Relaxed structures from a DFT study of interstitial H in amorphous In-Ga-Zn oxide (In:Ga:Zn = 2:1:2)

They can include metastable forms and reference structures, such as a clean host or a free molecule. Learned potentials proposed many of the starting structures, and made any amorphous part.

A periodic cell (Ga14HIn28O91Zn28, charge -1), relaxed in HSE06:
162
Lattice="12.7405 0 0 0 12.7405 0 0 0 12.7405" pbc="T T T"
O 5.903 7.265 0.065
Ga 8.094 11.236 0.05
Ga 3.276 1.411 0.345
O 2.247 12.595 0.386
O 1.269 9.688 0.53
In 1.603 4.792 0.74
In 11.159 5.59 0.669
O 11.925 12.027 0.726
Ga 8.234 1.991 0.865
O 12.513 3.751 0.892
O 0.431 6.563 0.934
O 9.692 7.302 0.888
O 7.73 0.202 1.024
Zn 4.2 7.66 1.004
O 2.961 3.142 1.072
O 10.018 1.74 1.254
In 7.637 6.547 1.288
O 9.438 10.729 1.28
O 3.363 5.928 1.449
In 4.762 4.223 1.529
In 5.884 0.528 1.934
O 6.739 2.572 1.945
O 8.727 4.81 2.03
In 0.209 10.697 2.054
O 7.614 8.498 2.157
In 10.101 12.578 2.171
O 3.815 1.016 2.288
In 9.684 8.872 2.257
O 6.231 5.402 2.35
O 11.806 8.942 2.522
O 4.464 8.634 2.647
O 11.299 5.782 2.704
Zn 12.719 7.131 2.903
In 12.32 3.452 3.019
O 5.369 11.541 2.995
Ga 7.282 4.014 3.105
O 1.459 4.393 3.063
Zn 3.385 12.018 3.058
O 0.69 1.648 3.235
In 6.22 9.434 3.336
O 1.917 10.763 3.314
In 2.565 2.452 3.369
Ga 9.98 4.577 3.386
O 11.546 11.63 3.388
O 4.179 3.789 3.544
In 2.924 5.777 3.529
Zn 2.858 9.035 3.556
O 1.745 7.48 3.702
O 8.694 12.682 3.767
H 10.441 2.021 4.024
O 8.701 3.143 4.014
Zn 12.379 0.396 4.255
O 9.598 9.113 4.384
Zn 11.572 9.251 4.542
Zn 8.966 10.996 4.622
O 10.739 1.474 4.767
O 9.519 5.716 4.839
O 6.57 4.369 4.917
O 12.203 7.339 4.929
O 7.009 10.586 4.908
O 6.611 7.911 5.016
O 3.491 12.368 5
O 6.168 1.376 5.073
In 8.354 1.393 5.249
O 3.75 6.05 5.337
In 5.54 12.108 5.262
In 4.92 3.025 5.409
O 2.855 2.472 5.594
In 1.948 11.114 5.597
Ga 11.116 6.145 5.703
Zn 1.15 7.94 5.683
O 2.922 9.22 5.664
In 5.771 6.144 5.81
In 8.576 7.813 5.824
O 0.172 9.873 5.772
Zn 8.336 4.457 5.896
O 0.435 12.626 5.914
Zn 11.115 2.848 6.079
O 9.965 11.338 6.321
O 11.883 4.645 6.356
Zn 6.186 9.294 6.482
O 9.223 2.883 6.652
In 1.701 1.302 6.88
Zn 2.936 5.273 6.877
O 7.651 6.07 6.941
O 10.249 7.245 6.891
O 7.612 0.084 7.047
O 5.321 10.894 6.985
O 4.822 4.412 7.107
In 11.879 11.173 7.087
O 12.525 2.329 7.319
O 5.053 7.63 7.318
Ga 3.325 8.415 7.263
O 7.987 9.343 7.309
O 1.99 7.149 7.373
Ga 8.483 11.181 7.368
O 2.254 11.888 7.62
Ga 0.037 4.187 7.925
O 6.947 2.724 8.224
O 1.826 4.519 8.2
O 4.707 0.681 8.289
Ga 6.507 0.919 8.325
O 11.932 9.541 8.489
In 4.068 11.366 8.51
Zn 8.872 2.889 8.557
Ga 5.703 3.998 8.644
In 11.162 7.714 8.619
Zn 8.263 6.082 8.787
O 3.41 9.392 8.798
O 12.112 12.29 8.793
O 12.293 6.015 8.876
O 1.73 1.481 8.999
Ga 5.29 7.191 9.088
In 11.749 1.494 9.241
O 8.742 11.094 9.163
Zn 1.289 12.301 9.261
O 9.686 1.365 9.415
Zn 8.047 9.262 9.425
O 6.311 5.622 9.454
In 1.613 6.231 9.494
O 12.226 3.523 9.614
O 9.187 4.534 9.613
O 9.261 7.634 9.56
Zn 3.584 1.505 9.66
O 3.727 6.668 9.91
O 6.245 8.527 9.876
O 4.811 3.113 9.954
O 6.956 0.409 10.08
Zn 12.721 9.908 10.138
Ga 8.772 12.675 10.101
Zn 11.232 5.019 10.353
O 1.203 8.094 10.529
Zn 3.14 8.486 10.48
O 3.953 11.747 10.588
Zn 1.098 2.845 10.689
O 1.06 11.297 10.872
Zn 3.543 4.039 11.184
O 1.772 4.795 11.257
Zn 5.594 12.412 11.333
O 12.421 1.521 11.355
O 2.8 2.105 11.378
Ga 8.742 4.284 11.432
Zn 6.124 5.826 11.493
O 11.36 6.62 11.522
Zn 5.933 2.582 11.569
In 9.641 7.891 11.628
O 11.365 9.331 11.591
O 8.218 9.431 11.703
O 9.347 12.132 11.725
O 8.046 5.898 11.93
In 6.095 9.104 11.875
O 7.83 2.784 11.964
O 10.433 4.097 12.062
In 2.71 10.826 12.135
Zn 0.493 0.029 12.238
O 5.176 4.326 12.241
O 3.918 9.08 12.16
Zn 10.804 10.994 12.306
In 0.218 8.108 12.373
O 6.277 11.043 12.548
O 5.126 1.123 12.636
Zn 11.345 2.44 12.703

A periodic cell (Ga14In28O91Zn28), relaxed in r2SCAN:
161
Lattice="12.7405 0 0 0 12.7405 0 0 0 12.7405" pbc="T T T"
O 5.899 7.267 0.084
Ga 8.121 11.329 0.113
Ga 3.272 1.407 0.324
O 2.235 12.592 0.381
O 1.255 9.661 0.569
O 12.563 3.634 0.747
In 1.609 4.769 0.731
O 11.912 12.099 0.74
In 11.113 5.467 0.753
Ga 8.224 2.144 0.933
O 9.753 7.211 1.034
Zn 4.184 7.663 1.011
O 7.802 0.308 1.113
O 2.994 3.137 1.053
O 0.295 6.501 1.084
O 10.038 1.897 1.274
In 7.593 6.572 1.319
O 9.452 10.833 1.344
O 3.327 5.939 1.426
In 4.772 4.226 1.48
In 5.882 0.515 1.888
O 6.621 2.644 1.928
O 8.592 4.751 1.933
O 7.608 8.553 2.117
In 0.217 10.768 2.066
O 3.852 0.988 2.247
In 9.675 8.942 2.242
In 10.15 12.73 2.224
O 6.138 5.492 2.428
O 11.812 8.966 2.49
O 4.49 8.635 2.64
In 12.467 3.146 2.808
O 11.328 4.956 2.825
Zn 0.076 7.222 2.88
O 0.912 1.403 3.016
O 1.482 4.314 3.046
O 5.362 11.543 3.018
Zn 3.358 12.032 3.042
Ga 7.084 4.034 3.161
In 6.231 9.482 3.35
O 1.933 10.749 3.325
In 2.66 2.405 3.381
Ga 9.69 4.487 3.392
O 11.557 11.673 3.436
In 2.942 5.73 3.529
O 4.236 3.793 3.552
Zn 2.916 9.042 3.585
O 1.806 7.481 3.734
O 8.86 0.061 3.905
O 8.571 3.125 3.949
Zn 12.398 0.497 4.238
O 11.258 2.141 4.179
O 9.599 9.165 4.375
Zn 11.561 9.294 4.513
Zn 9.004 11.052 4.645
O 12.168 7.295 4.736
O 9.459 5.716 4.796
O 7.052 10.651 4.926
O 6.561 4.396 5
O 6.598 7.962 5.026
O 3.453 12.448 4.989
O 6.122 1.419 5.066
In 8.261 1.458 5.291
In 5.51 12.133 5.265
O 3.727 6.059 5.357
In 4.884 3.064 5.493
O 2.819 2.529 5.612
Ga 11.096 6.143 5.611
In 1.931 11.127 5.576
Zn 1.115 7.923 5.65
O 2.952 9.255 5.663
In 5.746 6.197 5.845
In 8.569 7.888 5.838
O 0.168 9.816 5.763
Zn 11.17 2.828 5.929
O 0.392 12.629 5.896
Zn 8.32 4.508 5.989
O 11.85 4.67 6.322
O 9.956 11.365 6.364
Zn 6.164 9.323 6.504
O 9.277 2.882 6.578
O 10.317 7.33 6.785
In 1.687 1.296 6.88
Zn 2.886 5.287 6.877
O 7.67 6.125 6.963
O 5.3 10.918 6.988
O 7.579 0.12 7.059
O 4.793 4.474 7.15
In 11.884 11.151 7.093
O 12.495 2.342 7.277
O 5.037 7.671 7.339
Ga 3.286 8.434 7.269
O 7.968 9.366 7.345
O 1.933 7.174 7.353
Ga 8.454 11.213 7.389
O 2.218 11.884 7.619
Ga 12.733 4.205 7.9
O 6.948 2.773 8.147
O 1.79 4.527 8.197
O 4.678 0.704 8.283
Ga 6.48 0.965 8.336
Zn 8.882 2.913 8.51
O 11.953 9.538 8.515
In 4.041 11.367 8.524
In 11.139 7.721 8.592
Ga 5.707 4.038 8.661
Zn 8.241 6.129 8.822
O 3.374 9.386 8.828
O 12.091 12.273 8.802
O 12.257 6.016 8.886
O 1.693 1.474 9.003
Ga 5.27 7.244 9.119
In 11.735 1.495 9.183
O 8.676 11.131 9.199
Zn 1.263 12.286 9.279
O 9.662 1.397 9.394
O 6.313 5.665 9.464
In 1.587 6.244 9.504
Zn 8.053 9.286 9.477
O 12.21 3.529 9.604
O 9.163 4.55 9.582
O 9.263 7.652 9.577
Zn 3.557 1.511 9.657
O 4.81 3.114 9.94
O 3.71 6.674 9.923
O 6.25 8.557 9.925
O 6.939 0.504 10.106
Ga 8.753 12.723 10.122
Zn 12.701 9.88 10.188
Zn 11.257 5.029 10.383
Zn 3.119 8.487 10.522
O 1.183 8.079 10.604
O 3.952 11.739 10.605
Zn 1.076 2.845 10.673
O 1.041 11.282 10.891
Zn 3.542 4.065 11.159
O 12.402 1.484 11.292
O 1.761 4.811 11.261
Zn 5.589 12.425 11.313
O 2.78 2.121 11.362
Ga 8.72 4.319 11.4
Zn 5.94 2.581 11.535
Zn 6.137 5.874 11.481
O 11.37 6.587 11.611
In 9.621 7.829 11.693
O 11.327 9.33 11.65
O 9.357 12.189 11.746
O 8.248 9.429 11.782
O 8.089 5.974 11.914
In 6.121 9.147 11.943
O 7.812 2.836 11.985
O 10.409 4.081 12.034
Zn 0.497 0.046 12.227
O 5.193 4.361 12.196
O 3.936 9.078 12.19
In 2.697 10.806 12.154
Zn 10.806 11.022 12.33
In 0.156 8.078 12.45
O 5.128 1.136 12.604
Zn 11.286 2.382 12.568
O 6.306 11.122 12.598
